Relaxed structures: I-42d MgGeP2(100) on P63/mmc K3Sb(10-10)

1 cell of MgGeP2(100) on 1 of K3Sb(10-10), with [010] along [1-210]; the film is strained by +5.0% and +1.0% in the plane and −3.0% along its normal. The learned potential PET-MAD placed the film on the substrate, for up to three pairs of terminations. DFT then relaxed up to 6 Å on each side of the interface, with the rest of the substrate held and the rest of the film rigid, and the same atoms of each slab alone.

The interface (14 Ge, 30 K, 14 Mg, 28 P and 10 Sb atoms), relaxed in r2SCAN+rVV10:
96
Lattice="6.0301 0 0 0 10.6928 0 0 0 60.48" pbc="T T F"
K 3.02 8.029 7.135
K 6.029 0.823 8.881
K 6.027 4.524 8.878
Sb 0.002 8.022 8.969
Sb 3.012 2.672 10.463
K 3.007 6.234 10.651
K 3.012 9.802 10.656
K 6.029 2.67 12.307
K 0 8.012 12.428
K 3.015 0.888 14.116
K 3.015 4.459 14.116
Sb 3.015 8.02 14.116
Sb 0 2.673 15.857
K 0 6.234 15.857
K 0 9.805 15.857
K 3.015 2.673 17.598
K 3.015 8.02 17.598
K 0 0.888 19.339
K 0 4.459 19.339
Sb 0 8.02 19.339
Sb 3.015 2.673 21.079
K 3.015 6.234 21.079
K 3.015 9.805 21.079
K 0 2.673 22.82
K 0 8.02 22.82
K 3.015 0.888 24.561
K 3.015 4.459 24.561
Sb 3.015 8.02 24.561
Sb 0 2.673 26.302
K 0 6.234 26.302
K 0 9.805 26.302
K 3.045 2.354 27.965
K 2.962 7.919 28.222
K 5.885 4.479 29.481
Sb 5.943 7.913 29.852
K 0.452 0.638 30.137
Sb 2.938 2.928 31.269
K 2.396 6.46 32.152
K 4.028 9.986 32.19
K 5.824 3.618 32.812
P 1.072 0.554 33.497
P 2.712 2.091 33.674
Ge 5.32 6.198 34.866
Mg 5.122 1.282 35.141
Ge 1.905 3.997 35.101
Mg 1.605 9.666 35.356
P 3.673 5.138 36.221
P 0.341 7.748 36.372
P 0.774 2.587 36.593
P 3.649 10.481 36.591
Mg 2.135 6.482 37.803
Ge 5.127 9.098 37.849
Ge 2.084 1.137 37.868
Mg 5.06 3.846 37.915
P 0.594 10.453 39.09
P 3.401 2.467 39.264
P 3.813 7.809 39.267
P 0.598 5.138 39.422
Mg 5.115 1.15 40.658
Ge 2.102 3.812 40.664
Ge 5.118 6.459 40.66
Mg 2.104 9.13 40.661
P 3.608 5.138 41.898
P 0.386 7.813 42.05
P 0.798 2.462 42.052
P 3.613 10.485 42.207
Ge 2.103 1.112 43.446
Mg 5.119 3.784 43.446
Mg 2.1 6.496 43.443
Ge 5.117 9.158 43.449
P 0.594 10.484 44.683
P 3.401 2.467 44.835
P 3.813 7.809 44.837
P 0.598 5.138 44.993
Mg 5.115 1.15 46.228
Ge 2.102 3.812 46.234
Ge 5.118 6.459 46.231
Mg 2.104 9.13 46.232
P 3.608 5.138 47.469
P 0.798 2.462 47.623
P 0.386 7.813 47.621
P 3.613 10.485 47.778
Ge 2.116 1.121 49.025
Mg 5.201 3.877 48.965
Mg 2.145 6.559 49.047
Ge 5.132 9.162 49.022
P 3.481 2.565 50.285
P 0.505 10.541 50.314
P 3.916 7.795 50.541
P 0.616 5.259 50.65
Ge 1.817 3.5 51.576
Mg 2.393 9.537 51.666
Ge 4.694 5.925 51.772
Mg 4.965 1.262 51.983
P 1.293 1.985 53.139
P 2.897 0.589 53.354

The strained slab of I-42d MgGeP2(100) alone (14 Ge, 14 Mg and 28 P atoms), relaxed in r2SCAN+rVV10:
56
Lattice="6.0301 0 0 0 10.6928 0 0 0 33.6" pbc="T T F"
P 1.334 0.524 6.847
P 2.95 1.925 7.09
Mg 5.311 1.227 8.271
Ge 5.584 5.877 8.498
Mg 1.867 9.51 8.561
Ge 2.477 3.406 8.684
P 3.592 5.249 9.572
P 0.315 7.795 9.69
P 3.742 10.516 9.931
P 0.753 2.565 9.953
Ge 2.122 1.108 11.213
Mg 2.08 6.558 11.183
Ge 5.144 9.139 11.214
Mg 5.06 3.885 11.261
P 0.638 10.454 12.465
P 3.431 2.466 12.618
P 3.843 7.807 12.62
P 0.628 5.137 12.776
Mg 5.145 1.149 14.011
Ge 2.132 3.811 14.017
Ge 5.148 6.457 14.014
Mg 2.134 9.129 14.015
P 3.639 5.136 15.252
P 0.828 2.461 15.406
P 0.416 7.812 15.403
P 3.643 10.483 15.561
Ge 2.133 1.111 16.799
Mg 5.149 3.782 16.8
Mg 2.13 6.495 16.797
Ge 5.147 9.157 16.803
P 0.624 10.483 18.037
P 3.431 2.466 18.189
P 3.843 7.807 18.191
P 0.628 5.137 18.347
Mg 5.145 1.149 19.582
Ge 2.132 3.811 19.588
Ge 5.148 6.457 19.585
Mg 2.134 9.129 19.585
P 3.639 5.136 20.823
P 0.828 2.461 20.977
P 0.416 7.812 20.974
P 3.643 10.483 21.132
Mg 5.231 3.876 22.319
Ge 2.147 1.12 22.378
Mg 2.175 6.558 22.401
Ge 5.162 9.16 22.375
P 3.511 2.563 23.638
P 0.535 10.54 23.668
P 3.947 7.794 23.895
P 0.646 5.257 24.003
Ge 1.848 3.498 24.93
Mg 2.423 9.536 25.02
Ge 4.724 5.923 25.126
Mg 4.995 1.26 25.337
P 1.323 1.984 26.493
P 2.928 0.588 26.708

The interface (14 Ge, 30 K, 14 Mg, 28 P and 10 Sb atoms), relaxed in r2SCAN+rVV10:
96
Lattice="6.0301 0 0 0 10.6928 0 0 0 60.48" pbc="T T F"
K 3.02 8.029 7.44
K 6.029 0.823 9.186
K 6.027 4.524 9.183
Sb 0.002 8.022 9.274
Sb 3.012 2.672 10.768
K 3.007 6.234 10.956
K 3.012 9.802 10.961
K 6.029 2.67 12.612
K 0 8.012 12.733
K 3.015 0.888 14.422
K 3.015 4.459 14.422
Sb 3.015 8.02 14.422
Sb 0 2.673 16.162
K 0 6.234 16.162
K 0 9.805 16.162
K 3.015 2.673 17.903
K 3.015 8.02 17.903
K 0 0.888 19.644
K 0 4.459 19.644
Sb 0 8.02 19.644
Sb 3.015 2.673 21.385
K 3.015 6.234 21.385
K 3.015 9.805 21.385
K 0 2.673 23.125
K 0 8.02 23.125
K 3.015 0.888 24.866
K 3.015 4.459 24.866
Sb 3.015 8.02 24.866
Sb 0 2.673 26.607
K 0 6.234 26.607
K 0 9.805 26.607
K 2.938 2.428 28.407
K 2.983 8.031 28.458
Sb 6.023 8.355 30.109
K 6.008 1.041 30.43
K 5.238 4.843 30.355
Sb 3.011 2.484 31.816
K 2.998 9.564 32.037
K 1.878 5.79 32.481
P 0.052 8.385 32.76
P 4.72 6.704 33.126
K 0.129 2.846 33.586
Mg 3.235 1.762 34.548
Ge 5.349 10.325 34.656
Ge 3.041 7.78 34.77
Mg 5.378 5.781 35.342
P 1.275 0.658 35.843
P 1.893 5.997 35.932
P 4.562 3.44 36.185
P 4.732 8.649 36.157
Ge 0.141 2.088 37.37
Mg 3.107 10.19 37.407
Ge 3.071 4.715 37.504
Mg 0.333 7.381 37.568
P 1.591 3.379 38.714
P 4.879 0.778 38.847
P 4.468 6.129 38.845
P 1.664 8.8 39.002
Mg 3.17 2.099 40.241
Mg 0.152 4.812 40.238
Ge 3.169 7.474 40.244
Ge 0.154 10.121 40.24
P 4.675 8.8 41.478
P 1.453 0.783 41.63
P 1.864 6.125 41.633
P 4.679 3.454 41.788
Ge 0.154 2.128 43.029
Ge 3.169 4.775 43.026
Mg 0.155 7.446 43.027
Mg 3.167 10.159 43.023
P 1.66 3.454 44.264
P 4.879 0.778 44.418
P 4.468 6.129 44.415
P 1.664 8.8 44.573
Mg 3.17 2.099 45.812
Mg 0.152 4.812 45.809
Ge 3.169 7.474 45.815
Ge 0.154 10.121 45.811
P 4.675 8.8 47.049
P 1.453 0.783 47.201
P 1.864 6.125 47.203
P 4.679 3.454 47.359
Mg 3.362 10.306 48.445
Ge 0.112 2.128 48.629
Ge 3.169 4.762 48.606
Mg 0.131 7.463 48.635
P 1.875 8.952 49.829
P 1.651 3.426 49.901
P 4.99 0.742 50.128
P 4.35 6.083 50.11
Mg 2.676 1.349 50.982
Mg 0.394 5.231 51.198
Ge 3.158 7.733 51.35
Ge 0.669 10.268 51.388
P 1.195 7.065 52.747
P 5.637 8.535 52.658

The strained slab of I-42d MgGeP2(100) alone (14 Ge, 14 Mg and 28 P atoms), relaxed in r2SCAN+rVV10:
56
Lattice="6.0301 0 0 0 10.6928 0 0 0 33.6" pbc="T T F"
P 4.833 7.237 7.077
P 0.422 8.684 7.153
Ge 5.363 10.461 8.422
Ge 2.878 7.894 8.485
Mg 5.658 5.418 8.612
Mg 3.348 1.556 8.779
P 1.05 0.933 9.683
P 1.675 6.273 9.751
P 4.38 3.614 9.913
P 4.202 9.135 9.98
Ge 5.925 2.309 11.185
Ge 2.858 4.93 11.217
Mg 5.901 7.658 11.185
Mg 2.674 10.481 11.349
P 1.364 3.612 12.467
P 4.582 0.957 12.625
P 4.171 6.308 12.622
P 1.367 8.979 12.78
Mg 2.873 2.278 14.019
Mg 5.884 4.991 14.016
Ge 2.872 7.653 14.022
Ge 5.887 10.3 14.018
P 4.378 8.979 15.256
P 1.155 0.961 15.408
P 1.567 6.303 15.41
P 4.382 3.633 15.565
Ge 5.886 2.307 16.807
Ge 2.872 4.953 16.804
Mg 5.888 7.624 16.804
Mg 2.869 10.337 16.801
P 1.363 3.632 18.041
P 4.582 0.957 18.196
P 4.171 6.308 18.193
P 1.367 8.979 18.351
Mg 2.873 2.278 19.59
Mg 5.884 4.991 19.587
Ge 2.872 7.653 19.592
Ge 5.887 10.3 19.589
P 4.378 8.979 20.827
P 1.155 0.961 20.979
P 1.567 6.303 20.981
P 4.382 3.633 21.136
Mg 3.065 10.485 22.223
Ge 5.845 2.307 22.407
Ge 2.872 4.941 22.383
Mg 5.864 7.642 22.413
P 1.577 9.13 23.607
P 1.353 3.604 23.679
P 4.693 0.92 23.906
P 4.053 6.262 23.888
Mg 2.379 1.528 24.76
Mg 0.096 5.41 24.975
Ge 2.861 7.912 25.128
Ge 0.371 10.447 25.165
P 5.34 8.713 26.436
P 0.898 7.243 26.525
